Relaxed structures: Fm-3m LiF(100) on Fm-3m SrF2(110)

6 cells of LiF(100) on 2 of SrF2(110), with [011] along [001]; the film is strained by +2.9% and −2.9% in the plane and +0.1% along its normal. The learned potential PET-MAD placed the film on the substrate, for up to three pairs of terminations. DFT then relaxed up to 6 Å on each side of the interface, with the rest of the substrate held and the rest of the film rigid, and the same atoms of each slab alone.

The interface (90 F, 54 Li and 18 Sr atoms), relaxed in r2SCAN+rVV10:
162
Lattice="0 5.7739 0 -8.1655 0 0 0 0 48" pbc="T T F"
F -6.123 1.354 6.72
F -2.04 1.354 6.72
F -6.123 4.419 6.713
F -2.04 4.419 6.713
Sr -4.083 0 6.848
Sr 0 0 6.848
Sr -6.125 2.887 8.672
Sr -2.042 2.887 8.672
F -8.165 1.447 8.76
F -4.082 1.447 8.76
F -4.082 4.326 8.758
F 0.001 4.326 8.758
Sr -4.083 0 10.797
Sr -0.001 0 10.797
F -6.124 1.446 10.763
F -2.041 1.446 10.763
F -6.123 4.326 10.761
F -2.041 4.326 10.761
F -4.083 1.444 12.818
F 0 1.444 12.818
Sr -6.124 2.887 12.818
Sr -2.041 2.887 12.818
F -4.083 4.33 12.818
F 0 4.33 12.818
Sr -4.083 0 14.859
Sr 0 0 14.859
F -6.124 1.444 14.859
F -2.041 1.444 14.859
F -6.124 4.33 14.859
F -2.041 4.33 14.859
F -4.083 1.444 16.901
F 0 1.444 16.901
Sr -6.124 2.887 16.901
Sr -2.041 2.887 16.901
F -4.083 4.33 16.901
F 0 4.33 16.901
Sr -0.003 0 18.89
F -6.11 1.444 18.95
Sr -4.085 5.773 18.941
F -2.061 1.445 18.95
F -6.109 4.328 18.95
F -2.061 4.328 18.95
F -0.005 1.482 20.874
F -0.006 4.29 20.873
F -4.087 1.435 21.023
Sr -6.12 2.886 21.046
Sr -2.055 2.885 21.048
F -4.084 4.337 21.023
Sr -0.004 5.772 22.743
Sr -4.097 0 22.998
F -6.197 1.404 23.049
F -6.194 4.371 23.044
F -1.984 1.398 23.053
F -1.981 4.367 23.059
Li -6.73 1.535 25.134
Li -1.51 1.526 25.109
Li -6.732 4.244 25.149
Li -1.51 4.23 25.091
F -0.031 5.771 25.144
F -0.035 2.884 25.164
F -5.384 -0.001 25.317
F -2.856 5.77 25.305
F -5.422 2.887 25.443
F -2.823 2.882 25.427
Li -4.127 1.521 25.626
Li -4.122 4.248 25.623
Li -0.044 2.884 27.201
Li -0.044 5.772 27.207
F -6.85 1.434 27.279
F -1.396 1.433 27.278
F -6.849 4.336 27.278
F -1.395 4.335 27.281
F -4.121 1.432 27.429
Li -5.536 2.883 27.396
Li -2.707 2.886 27.389
F -4.121 4.338 27.428
Li -5.524 5.772 27.358
Li -2.718 5.77 27.354
Li -6.868 1.436 29.311
Li -1.383 1.438 29.309
F -5.499 2.885 29.336
F -2.747 2.885 29.335
F -0.041 2.885 29.297
Li -6.869 4.333 29.309
Li -1.383 4.331 29.309
F -5.5 5.771 29.334
F -2.747 5.772 29.335
F -0.041 5.772 29.304
Li -4.123 1.435 29.353
Li -4.123 4.333 29.352
F -6.846 1.441 31.314
F -4.125 1.441 31.314
F -1.403 1.441 31.314
Li -5.486 2.885 31.314
Li -2.764 2.885 31.314
Li -0.042 2.885 31.314
F -6.846 4.328 31.314
F -4.125 4.328 31.314
F -1.403 4.328 31.314
Li -5.486 5.772 31.314
Li -2.764 5.772 31.314
Li -0.042 5.772 31.314
Li -6.846 1.441 33.3
Li -4.125 1.441 33.3
Li -1.403 1.441 33.3
F -5.486 2.885 33.3
F -2.764 2.885 33.3
F -0.042 2.885 33.3
Li -6.846 4.328 33.3
Li -4.125 4.328 33.3
Li -1.403 4.328 33.3
F -5.486 5.772 33.3
F -2.764 5.772 33.3
F -0.042 5.772 33.3
F -6.846 1.441 35.286
F -4.125 1.441 35.286
F -1.403 1.441 35.286
Li -5.486 2.885 35.286
Li -2.764 2.885 35.286
Li -0.042 2.885 35.286
F -6.846 4.328 35.286
F -4.125 4.328 35.286
F -1.403 4.328 35.286
Li -5.486 5.772 35.286
Li -2.764 5.772 35.286
Li -0.042 5.772 35.286
Li -6.846 1.441 37.272
Li -4.125 1.441 37.272
Li -1.403 1.441 37.272
F -5.486 2.885 37.272
F -2.764 2.885 37.272
F -0.042 2.885 37.272
Li -6.846 4.328 37.272
Li -4.125 4.328 37.272
Li -1.403 4.328 37.272
F -5.486 5.772 37.272
F -2.764 5.772 37.272
F -0.042 5.772 37.272
Li -5.481 0 39.268
Li -2.759 0 39.268
Li -0.037 0 39.268
F -6.843 1.441 39.26
F -4.122 1.441 39.26
F -1.4 1.441 39.26
Li -5.481 2.887 39.268
Li -2.759 2.887 39.268
Li -0.037 2.887 39.268
F -6.843 4.328 39.26
F -4.122 4.328 39.26
F -1.4 4.328 39.26
Li -6.844 1.44 41.202
Li -4.122 1.44 41.202
Li -1.4 1.44 41.202
Li -6.844 4.327 41.202
Li -4.122 4.327 41.202
Li -1.4 4.327 41.202
F -5.481 2.885 41.284
F -2.759 2.885 41.284
F -0.037 2.885 41.284
F -5.481 5.771 41.284
F -2.759 5.771 41.284
F -0.037 5.771 41.284

The strained slab of Fm-3m LiF(100) alone (54 F and 54 Li atoms), relaxed in r2SCAN+rVV10:
108
Lattice="0 5.7739 0 -8.1655 0 0 0 0 30.24" pbc="T T F"
Li -6.849 1.44 7.21
Li -4.126 1.44 7.21
Li -1.405 1.439 7.21
F -5.487 2.885 7.151
F -2.765 2.885 7.15
F -0.043 2.885 7.15
Li -6.849 4.327 7.209
Li -4.128 4.327 7.209
Li -1.405 4.327 7.21
F -5.487 5.772 7.15
F -2.765 5.772 7.15
F -0.044 5.772 7.15
Li -5.489 2.884 9.15
Li -2.767 2.885 9.15
Li -0.046 2.885 9.149
Li -5.489 5.771 9.149
Li -2.767 5.771 9.148
F -6.848 1.442 9.161
F -4.127 1.441 9.161
F -1.405 1.441 9.161
F -6.849 4.329 9.161
F -4.127 4.328 9.161
F -1.405 4.329 9.161
Li -0.044 5.771 9.15
Li -6.851 1.442 11.148
Li -4.13 1.441 11.148
Li -1.407 1.442 11.147
F -5.489 2.885 11.148
F -2.767 2.886 11.148
F -0.045 2.885 11.148
Li -6.852 4.329 11.148
Li -4.13 4.328 11.148
Li -1.41 4.33 11.149
F -5.488 5.772 11.148
F -2.766 5.772 11.148
F -0.045 5.773 11.148
F -6.851 1.442 13.136
F -4.129 1.442 13.136
F -1.407 1.442 13.136
Li -5.49 2.886 13.136
Li -2.768 2.886 13.136
Li -0.046 2.886 13.136
F -6.851 4.33 13.136
F -4.129 4.33 13.136
F -1.407 4.33 13.136
Li -5.49 5.773 13.136
Li -2.768 5.773 13.136
Li -0.046 5.773 13.136
Li -6.851 1.442 15.122
Li -4.129 1.442 15.122
Li -1.407 1.442 15.122
F -5.49 2.886 15.122
F -2.768 2.886 15.122
F -0.046 2.886 15.122
Li -6.851 4.33 15.122
Li -4.129 4.33 15.122
Li -1.407 4.33 15.122
F -5.49 5.773 15.122
F -2.768 5.773 15.122
F -0.046 5.773 15.122
F -6.851 1.442 17.108
F -4.129 1.442 17.108
F -1.407 1.442 17.108
Li -5.49 2.886 17.108
Li -2.768 2.886 17.108
Li -0.046 2.886 17.108
F -6.851 4.33 17.108
F -4.129 4.33 17.108
F -1.407 4.33 17.108
Li -5.49 5.773 17.108
Li -2.768 5.773 17.108
Li -0.046 5.773 17.108
Li -6.851 1.442 19.093
Li -4.129 1.442 19.093
Li -1.407 1.442 19.093
F -5.49 2.886 19.093
F -2.768 2.886 19.093
F -0.046 2.886 19.093
Li -6.851 4.33 19.093
Li -4.129 4.33 19.093
Li -1.407 4.33 19.093
F -5.49 5.773 19.093
F -2.768 5.773 19.093
F -0.046 5.773 19.093
Li -5.485 0.001 21.09
Li -2.763 0.001 21.09
Li -0.041 0.001 21.09
F -6.847 1.442 21.081
F -4.126 1.442 21.081
F -1.404 1.442 21.081
Li -5.485 2.888 21.09
Li -2.763 2.888 21.09
Li -0.041 2.888 21.09
F -6.847 4.329 21.081
F -4.126 4.329 21.081
F -1.404 4.329 21.081
Li -6.848 1.441 23.024
Li -4.126 1.441 23.024
Li -1.404 1.441 23.024
Li -6.848 4.328 23.024
Li -4.126 4.328 23.024
Li -1.404 4.328 23.024
F -5.485 2.886 23.106
F -2.763 2.886 23.106
F -0.042 2.886 23.106
F -5.485 5.772 23.106
F -2.763 5.772 23.106
F -0.042 5.772 23.106
